Relaxed structures from a DFT study of K on Si's site in GeSi3 (P-4m2)

They can include metastable forms and reference structures, such as a clean host or a free molecule. Learned potentials proposed many of the starting structures, and made any amorphous part.

A periodic cell (Ge24KSi71, charge +1, atomic moments summing to 0.8 μB), relaxed in r2SCAN:
96
Lattice="7.7711 0 -10.9852 3.8855 11.6566 -5.4926 7.7711 3.8855 10.9852" pbc="T T T"
Si 9.692 7.781 -12.368
Si 9.652 11.594 -12.321
Si 13.666 11.594 -12.305
Ge 11.646 7.772 -10.992
Ge 11.652 11.674 -10.975
Si 7.75 5.722 -9.583
Si 11.63 5.831 -9.584
Si 11.65 9.708 -9.589
Si 15.535 13.598 -9.556
Si 7.739 9.655 -9.532
K 7.809 1.999 -8.568
Si 9.695 5.82 -8.247
Si 9.71 9.707 -8.24
Si 13.584 9.711 -8.228
Si 13.591 13.596 -8.224
Si 5.812 7.768 -6.883
Si 9.698 7.764 -6.9
Si 13.57 7.771 -6.886
Si 9.711 11.65 -6.899
Si 5.82 11.666 -6.914
Si 13.588 11.651 -6.889
Si 5.751 3.943 -6.819
Si 9.774 3.948 -6.814
Ge 7.76 3.869 -5.48
Ge 3.877 7.824 -5.474
Ge 7.76 7.77 -5.496
Ge 11.63 7.774 -5.49
Ge 7.762 11.631 -5.512
Ge 11.649 11.659 -5.49
Ge 15.529 11.657 -5.485
Ge 11.702 3.921 -5.412
Si 3.885 1.938 -4.082
Si 7.762 1.942 -4.066
Si 7.764 5.832 -4.092
Si 7.767 9.71 -4.089
Si 11.633 9.717 -4.096
Si 15.524 9.715 -4.083
Si 3.886 9.829 -4.11
Si 11.708 13.594 -4.085
Si 15.546 13.597 -4.083
Si 3.86 5.899 -4.038
Si 11.653 5.87 -4.049
Si 5.823 9.725 -2.758
Si 13.574 9.726 -2.757
Si 9.774 13.597 -2.751
Si 17.488 13.6 -2.758
Si 5.816 1.941 -2.735
Si 5.827 5.838 -2.737
Si 9.7 5.831 -2.734
Si 13.588 5.842 -2.744
Si 9.702 9.714 -2.743
Si 17.456 9.74 -2.73
Si 13.625 13.595 -2.732
Si 1.941 3.882 -1.431
Si 5.825 3.889 -1.402
Si 9.694 3.886 -1.399
Si 13.583 3.9 -1.414
Si 5.822 7.785 -1.402
Si 9.684 7.777 -1.398
Si 13.575 7.778 -1.421
Si 13.592 11.648 -1.392
Si 9.712 11.654 -1.399
Ge 15.53 4.019 -0.073
Ge 15.527 7.696 -0.103
Ge 3.873 3.91 -0.018
Ge 7.759 3.882 0.012
Ge 11.643 3.866 -0.01
Ge 7.753 7.774 0.018
Ge 11.635 7.795 -0.012
Ge 15.522 11.605 0.023
Ge 11.648 11.656 0.005
Ge 7.824 11.615 0.086
Ge 15.48 15.495 0.062
Si 4.005 1.941 1.329
Si 11.503 5.83 1.344
Si 7.689 5.825 1.405
Si 11.629 9.716 1.411
Si 11.638 13.6 1.407
Si 7.784 9.676 1.468
Si 13.571 9.709 2.74
Si 5.776 5.83 2.76
Si 9.614 5.831 2.752
Si 9.72 9.708 2.792
Si 9.704 13.598 2.759
Si 13.566 13.587 2.764
Si 12.814 5.821 3.222
Si 2.782 1.942 3.272
Si 5.818 3.884 4.091
Si 9.694 3.884 4.092
Si 9.695 7.766 4.114
Si 9.707 11.668 4.113
Ge 7.756 3.885 5.497
Ge 7.743 7.776 5.498
Ge 11.593 7.817 5.574
Si 7.757 5.831 6.895
Si 9.713 5.827 8.219

A periodic cell (Ge24KSi71, charge -2, atomic moments summing to 0.4 μB), relaxed in r2SCAN:
96
Lattice="7.7711 0 -10.9852 3.8855 11.6566 -5.4926 7.7711 3.8855 10.9852" pbc="T T T"
Si 9.747 9.711 -13.756
Si 9.693 7.792 -12.377
Si 9.651 11.591 -12.322
Si 13.666 11.585 -12.327
Ge 7.766 7.778 -10.952
Ge 11.651 7.768 -10.989
Ge 11.661 11.654 -10.983
Ge 7.755 0.191 -10.899
Ge 7.766 3.711 -10.892
Ge 7.727 11.622 -10.905
Si 7.761 5.777 -9.649
Si 11.622 5.826 -9.578
Si 11.65 9.705 -9.576
Si 15.537 13.599 -9.578
Si 7.738 9.682 -9.523
K 7.873 1.948 -8.459
Si 9.67 5.837 -8.253
Si 9.711 9.709 -8.223
Si 13.591 9.71 -8.22
Si 5.807 7.763 -6.884
Si 9.714 7.763 -6.887
Si 13.573 7.772 -6.878
Si 5.74 11.644 -6.881
Si 9.704 11.653 -6.886
Si 13.587 11.661 -6.888
Si 5.768 3.957 -6.831
Si 9.787 3.953 -6.828
Ge 7.777 3.888 -5.49
Ge 3.883 7.768 -5.458
Ge 7.764 7.778 -5.491
Ge 11.643 7.781 -5.459
Ge 7.726 11.645 -5.533
Ge 11.648 11.675 -5.481
Ge 15.538 11.662 -5.488
Ge 3.855 3.916 -5.4
Ge 11.689 3.956 -5.4
Si 3.891 9.773 -4.165
Si 3.873 1.939 -4.054
Si 7.761 1.942 -4.08
Si 7.772 5.836 -4.082
Si 7.762 9.727 -4.088
Si 11.649 9.736 -4.081
Si 15.532 9.723 -4.08
Si 11.696 13.601 -4.056
Si 15.562 13.609 -4.084
Si 3.855 5.865 -4.029
Si 11.694 5.887 -4
Si 5.802 9.708 -2.769
Si 1.93 1.947 -2.716
Si 5.821 1.941 -2.729
Si 9.708 1.947 -2.741
Si 5.829 5.83 -2.731
Si 9.714 5.844 -2.724
Si 13.626 5.859 -2.682
Si 9.704 9.722 -2.743
Si 13.585 9.721 -2.738
Si 17.461 9.728 -2.715
Si 13.636 13.605 -2.735
Si 1.861 3.908 -1.387
Si 5.822 3.889 -1.391
Si 9.702 3.89 -1.394
Si 13.661 3.879 -1.388
Si 5.831 7.782 -1.403
Si 9.699 7.788 -1.387
Si 13.675 7.812 -1.368
Si 9.696 11.665 -1.402
Si 13.606 11.665 -1.392
Ge 3.842 3.905 -0.035
Ge 7.764 3.875 0.021
Ge 11.679 3.871 -0.031
Ge 7.759 7.768 0.028
Ge 11.677 7.802 -0.03
Ge 11.648 11.654 -0.004
Ge 7.803 11.601 0.079
Si 3.935 1.944 1.325
Si 11.546 5.836 1.326
Si 7.705 5.82 1.419
Si 11.646 9.714 1.414
Si 11.643 13.595 1.405
Si 7.796 9.666 1.483
Si 5.822 1.948 2.73
Si 9.659 5.832 2.737
Si 13.61 9.729 2.724
Si 5.779 5.83 2.762
Si 9.732 9.698 2.798
Si 9.699 13.607 2.755
Si 13.571 13.596 2.774
Si 12.79 5.831 3.253
Si 2.953 1.936 3.411
Si 5.804 3.884 4.098
Si 9.713 3.89 4.098
Si 9.723 7.759 4.121
Si 9.721 11.662 4.107
Ge 7.758 3.893 5.493
Ge 7.759 7.772 5.502
Si 7.767 5.831 6.914

A periodic cell (Ge24KSi71, atomic moments summing to 0.5 μB), relaxed in r2SCAN:
96
Lattice="7.7711 0 -10.9852 3.8855 11.6566 -5.4926 7.7711 3.8855 10.9852" pbc="T T T"
Si 9.736 9.723 -13.746
Si 9.699 7.789 -12.376
Si 9.653 11.605 -12.324
Si 13.682 11.593 -12.302
Ge 7.767 7.742 -10.959
Ge 11.652 7.776 -10.992
Ge 11.661 11.673 -10.979
Ge 7.728 11.617 -10.913
Si 7.763 5.739 -9.611
Si 11.634 5.837 -9.58
Si 11.656 9.712 -9.584
Si 15.548 13.604 -9.552
Si 7.747 9.668 -9.533
K 7.878 1.969 -8.52
Si 9.694 5.83 -8.249
Si 9.715 9.714 -8.232
Si 13.592 9.718 -8.223
Si 5.818 7.77 -6.885
Si 9.712 7.769 -6.894
Si 13.581 7.777 -6.881
Si 5.795 11.663 -6.903
Si 9.715 11.657 -6.892
Si 13.594 11.659 -6.884
Si 5.762 3.95 -6.829
Si 9.795 3.96 -6.808
Ge 7.773 3.878 -5.487
Ge 3.89 7.812 -5.466
Ge 7.768 7.779 -5.495
Ge 11.644 7.783 -5.477
Ge 7.753 11.639 -5.519
Ge 11.653 11.669 -5.482
Ge 15.539 11.663 -5.483
Ge 3.846 3.931 -5.409
Ge 11.714 3.939 -5.399
Si 3.888 1.945 -4.072
Si 7.767 1.946 -4.07
Si 7.77 5.838 -4.091
Si 7.771 9.722 -4.088
Si 11.647 9.729 -4.085
Si 15.535 9.72 -4.081
Si 3.893 9.824 -4.134
Si 11.714 13.601 -4.072
Si 15.56 13.607 -4.085
Si 3.864 5.892 -4.036
Si 11.675 5.882 -4.03
Si 5.822 9.729 -2.763
Si 9.765 13.606 -2.75
Si 5.823 1.948 -2.731
Si 9.71 1.945 -2.733
Si 1.948 1.95 -2.747
Si 5.832 5.842 -2.735
Si 9.708 5.84 -2.733
Si 13.608 5.853 -2.722
Si 9.707 9.724 -2.743
Si 13.589 9.725 -2.747
Si 17.466 9.735 -2.723
Si 13.639 13.602 -2.729
Si 1.914 3.894 -1.41
Si 5.83 3.896 -1.396
Si 9.701 3.892 -1.399
Si 13.617 3.9 -1.404
Si 5.83 7.792 -1.401
Si 9.694 7.786 -1.396
Si 13.618 7.791 -1.401
Si 9.721 11.661 -1.395
Si 13.606 11.656 -1.391
Ge 3.867 3.917 -0.021
Ge 7.767 3.884 0.018
Ge 11.659 3.874 -0.019
Ge 15.534 4.067 -0.014
Ge 15.534 7.637 -0.022
Ge 7.761 7.779 0.022
Ge 11.655 7.799 -0.022
Ge 11.661 11.657 0.009
Ge 7.832 11.617 0.093
Si 3.996 1.947 1.325
Si 11.513 5.837 1.333
Si 7.703 5.829 1.412
Si 11.644 9.713 1.413
Si 11.651 13.601 1.41
Si 7.796 9.679 1.476
Si 9.636 5.836 2.749
Si 13.596 9.719 2.734
Si 5.784 5.837 2.76
Si 9.734 9.712 2.795
Si 9.716 13.607 2.765
Si 13.58 13.594 2.769
Si 12.858 5.834 3.183
Si 2.846 1.948 3.315
Si 5.828 3.893 4.098
Si 9.713 3.889 4.097
Si 9.716 7.77 4.116
Si 9.721 11.67 4.116
Ge 7.771 3.892 5.5
Ge 7.761 7.778 5.5
Si 7.769 5.836 6.904

A periodic cell (Ge12KSi35, charge -1), relaxed in r2SCAN:
48
Lattice="-3.8855 -7.7711 -5.4926 3.8855 -7.7711 5.4926 -7.7711 3.8855 5.4926" pbc="T T T"
K -3.828 -5.804 -3.061
Si -6.783 -5.842 -2.141
Si -1.958 -11.692 -1.548
Si -1.897 -7.867 -1.378
Si -5.867 -7.847 -1.394
Si -5.888 -3.842 -1.361
Si -1.877 -3.823 -1.339
Ge -3.875 -7.795 -0.037
Ge -3.882 -3.867 -0.02
Ge -7.839 -3.837 -0.008
Si 0.014 -9.926 1.333
Si -3.865 -9.754 1.315
Si -7.765 -5.828 1.319
Si -0.007 -5.791 1.288
Si -3.869 -5.84 1.352
Si -7.775 -1.893 1.367
Si -3.859 -1.93 1.375
Si 0.053 -1.661 1.37
Si -5.811 -9.781 2.622
Si -1.929 -9.775 2.669
Si -5.828 -5.855 2.662
Si -1.913 -5.855 2.681
Si -9.679 -5.802 2.69
Si -5.829 -1.951 2.682
Si -1.901 -1.925 2.671
Si -8.688 -1.946 3.497
Si -5.803 -7.838 3.948
Si -5.814 -11.709 3.959
Si -1.915 -7.816 3.993
Si 1.931 -7.834 3.961
Si -5.833 -3.912 3.994
Si -1.917 -3.901 3.992
Si -5.85 -0.007 4.009
Ge -7.763 -11.38 5.283
Ge -7.767 -7.912 5.28
Ge -3.883 -7.79 5.384
Ge 0.03 -7.817 5.399
Ge -3.887 -3.906 5.396
Ge 0.028 -3.901 5.385
Ge -7.735 -3.955 5.471
Ge -3.933 -0.044 5.47
Ge -7.721 0.202 5.525
Si -3.907 -5.861 6.782
Si -0.037 -5.857 6.753
Si -3.922 -2.016 6.85
Si -5.822 -5.92 8.143
Si -1.952 -5.879 8.104
Si -5.877 -2.003 8.142

A periodic cell (Ge12KSi35, charge -1), relaxed in r2SCAN:
48
Lattice="-3.8855 -7.7711 -5.4926 3.8855 -7.7711 5.4926 -7.7711 3.8855 5.4926" pbc="T T T"
K -4.793 -6.432 -3.918
Si -2.015 -5.768 -2.835
Si -6.937 -5.801 -2.007
Si -1.837 -11.643 -1.462
Si -1.875 -7.698 -1.482
Si -1.9 -3.907 -1.447
Si -5.811 -3.836 -1.406
Si -5.884 -7.82 -1.326
Ge -3.804 -11.647 -0.088
Ge -3.832 -7.75 -0.067
Ge -3.837 -3.869 -0.035
Ge -7.714 -3.797 0.068
Si 0.011 -9.822 1.285
Si -3.844 -9.71 1.317
Si 0.027 -5.857 1.362
Si -7.73 -5.827 1.356
Si -3.85 -5.819 1.355
Si -3.868 -1.946 1.38
Si 0.07 -1.935 1.38
Si -7.788 -1.864 1.48
Si -5.773 -9.718 2.674
Si -1.905 -9.73 2.664
Si -9.649 -5.791 2.723
Si -5.784 -5.831 2.696
Si -1.908 -5.834 2.709
Si -5.804 -1.929 2.733
Si -1.915 -1.916 2.702
Si -5.611 -11.689 3.959
Si -5.776 -7.78 4.02
Si -1.891 -7.797 4.022
Si 1.931 -7.846 3.967
Si -5.797 -3.887 4.042
Si -1.885 -3.881 4.032
Si -5.784 -0.008 4.068
Ge -7.666 -7.94 5.448
Ge -3.835 -7.805 5.435
Ge 0.049 -7.809 5.445
Ge -3.848 -3.905 5.442
Ge -7.742 -3.921 5.454
Ge -7.746 -0.003 5.454
Ge -3.91 -0.078 5.571
Si -3.907 -5.86 6.811
Si -0.087 -5.832 6.788
Si -3.885 -2.037 6.92
Si -5.849 -5.91 8.131
Si -1.963 -5.881 8.141
Si -5.825 -1.958 8.223
Ge -3.756 -4.324 10.504

A periodic cell (Ge12KSi35, charge -1), relaxed in r2SCAN:
48
Lattice="-3.8855 -7.7711 -5.4926 3.8855 -7.7711 5.4926 -7.7711 3.8855 5.4926" pbc="T T T"
K -3.123 -5.905 -3.369
Si -1.956 -9.614 -2.734
Si -5.996 -5.808 -2.74
Si -2.045 -11.653 -1.52
Si -5.911 -7.701 -1.403
Si -5.947 -3.933 -1.378
Si -1.893 -3.818 -1.26
Si -1.845 -7.848 -1.243
Ge -3.911 -7.749 -0.026
Ge -3.943 -3.873 0.002
Ge -7.841 -3.836 0.048
Ge 0.041 -8.004 0.142
Ge 0.02 -3.685 0.107
Si -3.902 -9.721 1.333
Si -0.044 -5.848 1.301
Si -0.047 -10.059 1.442
Si -7.806 -5.806 1.407
Si -3.904 -5.821 1.395
Si -3.873 -1.933 1.411
Si 0.001 -1.624 1.426
Si -7.714 -1.899 1.458
Si -2.003 -9.785 2.749
Si 1.899 -9.821 2.727
Si -5.825 -9.719 2.67
Si -5.848 -5.81 2.726
Si -1.947 -5.831 2.72
Si 1.849 -5.842 2.663
Si -1.945 -1.861 2.742
Si -5.798 -1.923 2.78
Si -8.501 -1.923 3.703
Si -5.847 -11.636 4.026
Si -5.86 -7.793 4.02
Si 1.81 -7.789 3.974
Si -1.961 -3.86 4.035
Si -1.974 -7.795 4.053
Si -5.866 -3.902 4.096
Si -5.851 0.045 4.108
Ge -7.868 -8.037 5.279
Ge -3.931 -7.789 5.469
Ge -0.053 -7.78 5.482
Ge -3.907 -3.891 5.465
Ge -0.041 -3.902 5.452
Ge -3.915 0.003 5.528
Si -3.943 -5.84 6.867
Si -0.083 -5.827 6.883
Si -3.934 -1.964 6.885
Si -2.008 -5.832 8.202
Ge -3.989 -3.666 10.744

A periodic cell (Ge12KSi35, charge +1, atomic moments summing to 0.9 μB), relaxed in r2SCAN:
48
Lattice="-3.8855 -7.7711 -5.4926 3.8855 -7.7711 5.4926 -7.7711 3.8855 5.4926" pbc="T T T"
Si -6.658 -5.902 -2.114
Si -1.935 -11.667 -1.477
Si -1.91 -7.816 -1.401
Si -1.917 -3.887 -1.385
Si -5.818 -7.897 -1.329
Si -5.852 -3.87 -1.297
Ge -3.831 -11.687 0.006
Ge -3.838 -7.799 0.01
Ge -3.846 -3.904 0.008
Ge -7.793 -3.871 0.068
Si -3.852 -9.747 1.394
Si 0.035 -9.739 1.423
Si -7.725 -5.861 1.395
Si 0.029 -5.851 1.404
Si -3.815 -5.847 1.379
Si -3.839 -1.98 1.42
Si -7.719 -1.937 1.442
Si 0.04 -1.923 1.372
K -0.676 -13.12 1.537
Si -5.796 -9.776 2.725
Si -1.928 -9.762 2.747
Si -9.688 -5.82 2.697
Si -5.75 -5.823 2.697
Si -1.887 -1.992 2.734
Si -1.897 -5.875 2.755
Si -5.769 -1.961 2.765
Si -9.532 -1.96 2.86
Si -5.663 -7.796 3.993
Si -5.782 -11.707 4.07
Si -1.884 -7.817 4.094
Si 1.997 -7.831 4.093
Si -5.771 -3.913 4.077
Si -1.887 -3.929 4.085
Si -5.806 -0.028 4.097
Ge -7.654 -7.276 5.056
Ge -7.69 3.838 5.429
Ge -3.821 -7.796 5.512
Ge 0.065 -7.845 5.493
Ge -7.726 -3.898 5.468
Ge -3.838 -3.918 5.491
Ge -7.743 -0.018 5.503
Ge -3.889 -0.083 5.554
Si -3.893 -5.852 6.878
Si -0.078 -5.896 6.866
Si -3.881 -2.018 6.936
Si -5.803 -5.862 8.225
Si -1.968 -5.872 8.222
Si -5.811 -2.013 8.253

A periodic cell (Ge12KSi35, charge +1, atomic moments summing to 0.9 μB), relaxed in r2SCAN:
48
Lattice="-3.8855 -7.7711 -5.4926 3.8855 -7.7711 5.4926 -7.7711 3.8855 5.4926" pbc="T T T"
K -4.426 -6.302 -3.639
Si -6.788 -5.799 -2.094
Si -1.889 -11.646 -1.439
Si -1.903 -7.774 -1.391
Si -5.836 -3.809 -1.358
Si -1.933 -3.822 -1.379
Si -5.915 -7.83 -1.284
Ge -3.83 -11.63 -0.046
Ge -3.872 -7.738 -0.015
Ge -3.869 -3.878 0.01
Ge -7.769 -3.848 0.061
Si -0.009 -9.816 1.342
Si -3.866 -9.703 1.353
Si -7.745 -5.829 1.403
Si -3.859 -5.816 1.397
Si 0.007 -5.838 1.383
Si -7.695 -1.883 1.403
Si -3.863 -1.945 1.405
Si 0.041 -1.904 1.417
Si -5.796 -9.703 2.697
Si -1.93 -9.71 2.699
Si -9.675 -5.801 2.734
Si -5.794 -5.819 2.723
Si -1.915 -5.815 2.736
Si 1.927 -5.831 2.742
Si -1.931 -1.916 2.734
Si -5.78 -1.939 2.76
Si -9.407 -1.89 2.923
Si -5.694 -11.672 3.982
Si -5.782 -7.771 4.037
Si -1.895 -7.772 4.05
Si 1.9 -7.812 3.999
Si -5.81 -3.892 4.076
Si -1.904 -3.872 4.071
Si -5.807 0.008 4.075
Ge -7.702 -7.844 5.407
Ge -3.845 -7.766 5.441
Ge 0.034 -7.815 5.475
Ge -7.74 -3.913 5.497
Ge -3.861 -3.89 5.471
Ge -7.749 0.019 5.478
Ge -3.95 -0.064 5.595
Si -3.907 -5.842 6.842
Si -0.055 -5.831 6.798
Si -3.903 -2.015 6.94
Si -5.855 -5.872 8.152
Si -1.952 -5.865 8.153
Ge -3.817 -4.264 10.583

A periodic cell (Ge24KSi71, charge +1, atomic moments summing to 0.9 μB), relaxed in r2SCAN:
96
Lattice="7.7711 0 -10.9852 3.8855 11.6566 -5.4926 7.7711 3.8855 10.9852" pbc="T T T"
Si 9.707 7.769 -12.382
Si 13.623 11.648 -12.379
Si 9.642 11.585 -12.293
Ge 11.659 7.77 -11.001
Ge 11.658 11.668 -10.994
Si 7.763 5.791 -9.605
Si 11.631 5.83 -9.596
Si 7.762 9.642 -9.559
Si 11.659 9.713 -9.601
Si 15.514 13.595 -9.611
K 7.269 1.492 -9.186
Si 9.695 5.825 -8.263
Si 9.721 9.701 -8.251
Si 13.599 9.706 -8.253
Si 13.594 13.591 -8.246
Si 10.049 1.96 -8.085
Si 5.937 11.651 -6.984
Si 9.725 3.919 -6.883
Si 5.816 7.759 -6.887
Si 9.715 7.764 -6.911
Si 13.586 7.767 -6.908
Si 9.724 11.648 -6.912
Si 13.596 11.649 -6.908
Si 5.801 3.957 -6.845
Ge 7.773 3.869 -5.492
Ge 11.664 3.9 -5.482
Ge 7.773 7.764 -5.511
Ge 11.65 7.767 -5.504
Ge 7.803 11.645 -5.495
Ge 15.534 11.644 -5.504
Ge 11.661 11.652 -5.507
Si 3.889 1.947 -4.104
Si 7.761 1.942 -4.084
Si 7.775 5.831 -4.103
Si 11.659 5.844 -4.084
Si 3.898 9.688 -4.073
Si 7.782 9.704 -4.103
Si 11.646 9.715 -4.107
Si 15.533 9.709 -4.095
Si 11.697 13.597 -4.103
Si 15.541 13.582 -4.093
Si 3.864 5.846 -4.035
Si 5.818 1.937 -2.751
Si 5.84 5.828 -2.75
Si 9.715 5.824 -2.752
Si 13.605 5.848 -2.765
Si 5.851 9.716 -2.757
Si 9.715 9.707 -2.756
Si 13.585 9.713 -2.769
Si 9.773 13.593 -2.76
Si 17.47 13.595 -2.755
Si 17.464 9.721 -2.742
Si 13.613 13.592 -2.746
Si 13.545 3.883 -1.464
Si 1.96 3.885 -1.416
Si 5.842 3.887 -1.414
Si 9.712 3.884 -1.411
Si 5.833 7.774 -1.411
Si 9.709 7.768 -1.409
Si 13.609 7.783 -1.414
Si 13.595 11.646 -1.411
Si 9.71 11.653 -1.418
Ge 15.566 7.777 -0.074
Ge 3.9 3.894 -0.022
Ge 7.775 3.882 -0.005
Ge 11.649 3.863 0.002
Ge 7.767 7.768 -0.006
Ge 11.661 7.785 -0.02
Ge 7.788 11.627 0.01
Ge 15.532 11.625 -0.016
Ge 11.649 11.652 -0.015
Ge 15.472 15.481 0.069
Si 3.983 1.954 1.363
Si 7.706 5.83 1.392
Si 11.54 5.838 1.362
Si 7.78 9.697 1.413
Si 11.646 9.718 1.395
Si 11.642 13.598 1.388
Si 5.785 5.822 2.734
Si 9.637 5.823 2.73
Si 9.716 9.701 2.748
Si 13.593 9.719 2.719
Si 9.685 13.569 2.705
Si 13.587 13.551 2.725
Si 12.681 5.84 3.379
Si 5.814 3.883 4.075
Si 9.699 3.884 4.084
Si 9.709 7.765 4.086
Si 9.701 11.654 4.084
Ge 11.704 15.096 5.099
Ge 7.755 3.88 5.477
Ge 7.761 7.77 5.476
Ge 11.622 7.809 5.53
Ge 11.639 11.626 5.486
Si 7.772 5.83 6.877
Si 9.721 5.848 8.205

A periodic cell (Ge12KSi35, charge +1, atomic moments summing to 0.9 μB), relaxed in r2SCAN:
48
Lattice="-3.8855 -7.7711 -5.4926 3.8855 -7.7711 5.4926 -7.7711 3.8855 5.4926" pbc="T T T"
Si -5.896 -5.872 -2.752
Si -2.054 -11.661 -1.498
Si -5.848 -7.782 -1.419
Si -5.848 -3.943 -1.429
Si -1.92 -7.861 -1.339
Si -1.906 -3.843 -1.34
Ge -3.903 -7.782 -0.015
Ge 0.025 -7.848 0.035
Ge -7.771 -3.923 0.002
Ge -3.893 -3.904 -0.023
K 0.804 -13.456 1.343
Si -3.899 -9.732 1.37
Si -7.753 -5.86 1.385
Si -0.019 -5.854 1.387
Si -3.857 -5.839 1.364
Si -7.626 -1.965 1.381
Si -3.823 -1.97 1.383
Si 0.011 -1.895 1.448
Si -0.026 -9.806 1.469
Si -5.843 -9.74 2.712
Si -1.943 -5.862 2.741
Si -9.694 -5.806 2.703
Si -5.791 -5.816 2.691
Si -5.733 -1.956 2.748
Si -1.99 -9.76 2.753
Si -1.927 -1.958 2.754
Si -8.797 -1.972 3.398
Si -5.812 -11.688 4.044
Si -5.787 -7.77 4.012
Si 1.836 -7.821 3.999
Si -1.964 -7.811 4.071
Si -5.822 -3.911 4.076
Si -1.949 -3.912 4.067
Si -5.814 -0.002 4.08
Ge -7.828 -7.302 5.089
Ge -3.894 -7.788 5.492
Ge -0.032 -7.811 5.48
Ge -3.885 -3.909 5.475
Ge -0.032 -3.911 5.49
Ge -7.741 0.027 5.527
Ge -3.885 -0.03 5.494
Si 0.002 -5.864 6.863
Si -3.887 -5.845 6.867
Si -3.904 -1.974 6.878
Si -5.819 -5.895 8.191
Si -1.937 -5.865 8.194
Si -5.847 -1.976 8.2
Ge -3.957 -4.218 10.707

A periodic cell (Ge12KSi35, charge -2, atomic moments summing to 0.5 μB), relaxed in r2SCAN:
48
Lattice="-3.8855 -7.7711 -5.4926 3.8855 -7.7711 5.4926 -7.7711 3.8855 5.4926" pbc="T T T"
K -4.678 -6.564 -4.062
Si -2.012 -5.746 -2.787
Si -6.803 -5.79 -2.062
Si -1.859 -7.659 -1.452
Si -1.831 -11.579 -1.447
Si -1.882 -3.881 -1.428
Si -5.815 -3.804 -1.377
Si -5.853 -7.794 -1.331
Ge -3.799 -11.609 -0.065
Ge -3.817 -7.732 -0.039
Ge -3.822 -3.834 -0.025
Ge -7.787 -7.79 0.065
Ge -7.723 -3.751 0.08
Si 0.009 -9.835 1.284
Si -3.847 -9.678 1.362
Si 0.026 -5.875 1.39
Si -7.727 -5.776 1.371
Si -3.848 -5.783 1.366
Si 0.074 -1.978 1.397
Si -3.853 -1.913 1.401
Si -7.8 -1.832 1.505
Si -1.893 -9.7 2.694
Si -5.791 -9.631 2.716
Si -5.778 -5.762 2.72
Si -1.913 -5.808 2.738
Si -9.654 -5.747 2.739
Si -5.799 -1.876 2.744
Si -1.897 -1.914 2.728
Si 1.941 -5.792 2.76
Si -5.664 -11.581 4.005
Si 1.9 -7.807 3.967
Si -1.929 -7.764 4.056
Si -5.823 -7.694 4.057
Si -1.894 -3.86 4.072
Si -5.809 -3.825 4.069
Si -5.795 0.048 4.079
Ge -7.685 3.155 4.866
Ge -7.706 -7.959 5.489
Ge -3.874 -7.752 5.48
Ge 0.031 -7.77 5.46
Ge -7.742 -3.932 5.502
Ge -3.86 -3.862 5.474
Ge -7.74 -0.033 5.503
Si -0.054 -5.798 6.808
Si -3.891 -5.806 6.864
Si -3.891 -1.969 6.933
Si -5.866 -5.872 8.151
Si -1.921 -5.781 8.198

A periodic cell (Ge24KSi71, charge -2, atomic moments summing to 0.5 μB), relaxed in r2SCAN:
96
Lattice="7.7711 0 -10.9852 3.8855 11.6566 -5.4926 7.7711 3.8855 10.9852" pbc="T T T"
Si 9.707 5.829 -13.695
Si 9.727 9.712 -13.722
Si 9.716 7.778 -12.381
Si 13.64 11.739 -12.438
Si 9.676 11.602 -12.288
Ge 7.786 7.75 -10.991
Ge 11.669 7.775 -10.989
Ge 11.701 11.665 -11.004
Ge 7.793 3.706 -10.865
Ge 7.739 11.598 -10.898
Si 7.784 5.778 -9.655
Si 11.628 5.832 -9.582
Si 11.676 9.728 -9.588
Si 15.52 13.586 -9.628
K 6.962 1.189 -9.504
Si 7.774 9.638 -9.544
Si 9.67 1.972 -8.326
Si 5.867 5.844 -8.274
Si 9.685 5.817 -8.253
Si 5.838 9.704 -8.225
Si 9.733 9.706 -8.237
Si 13.618 9.714 -8.241
Si 5.946 11.697 -6.961
Si 5.838 3.946 -6.878
Si 9.748 3.85 -6.935
Si 5.819 7.763 -6.882
Si 9.728 7.761 -6.905
Si 13.604 7.776 -6.894
Si 9.72 11.666 -6.903
Si 13.607 11.668 -6.903
Ge 3.901 3.914 -5.468
Ge 7.808 3.884 -5.518
Ge 11.648 3.908 -5.49
Ge 3.888 7.681 -5.464
Ge 7.781 7.773 -5.502
Ge 11.661 7.774 -5.49
Ge 7.807 11.701 -5.462
Ge 11.662 11.67 -5.505
Ge 15.558 11.664 -5.506
Si 3.89 1.956 -4.098
Si 7.763 1.952 -4.098
Si 7.782 5.829 -4.098
Si 11.684 5.845 -4.069
Si 3.913 9.636 -4.079
Si 7.781 9.728 -4.101
Si 11.657 9.735 -4.102
Si 15.55 9.735 -4.083
Si 11.691 13.611 -4.082
Si 15.561 13.604 -4.085
Si 3.871 5.8 -4.009
Si 9.711 1.945 -2.764
Si 9.717 9.729 -2.754
Si 13.593 9.728 -2.763
Si 1.96 2.012 -2.74
Si 5.824 1.952 -2.749
Si 5.849 5.83 -2.731
Si 9.726 5.839 -2.746
Si 13.624 5.887 -2.734
Si 5.851 9.748 -2.742
Si 13.623 13.616 -2.739
Si 13.551 3.884 -1.484
Si 5.833 3.892 -1.389
Si 9.713 3.89 -1.408
Si 5.842 7.795 -1.41
Si 9.726 7.789 -1.406
Si 13.703 7.834 -1.384
Si 9.72 11.67 -1.4
Si 13.619 11.669 -1.41
Si 1.888 3.923 -1.347
Ge 11.703 7.804 -0.051
Ge 3.879 3.882 0
Ge 7.776 3.895 0.009
Ge 11.654 3.887 -0.004
Ge 7.779 7.777 0
Ge 7.761 11.627 -0.016
Ge 11.671 11.665 -0.004
Si 7.722 5.846 1.414
Si 11.552 5.871 1.358
Si 7.798 9.715 1.414
Si 11.671 9.722 1.403
Si 11.664 13.614 1.408
Si 3.889 1.978 1.459
Si 5.86 1.95 2.736
Si 5.788 5.829 2.743
Si 9.676 5.846 2.742
Si 9.683 13.587 2.699
Si 9.729 9.715 2.756
Si 12.624 5.836 3.428
Si 5.824 3.892 4.091
Si 9.736 3.908 4.097
Si 9.734 7.782 4.101
Si 9.733 11.669 4.088
Ge 11.711 14.78 4.904
Ge 7.778 3.891 5.481
Ge 7.781 7.786 5.491
Si 7.79 5.84 6.896
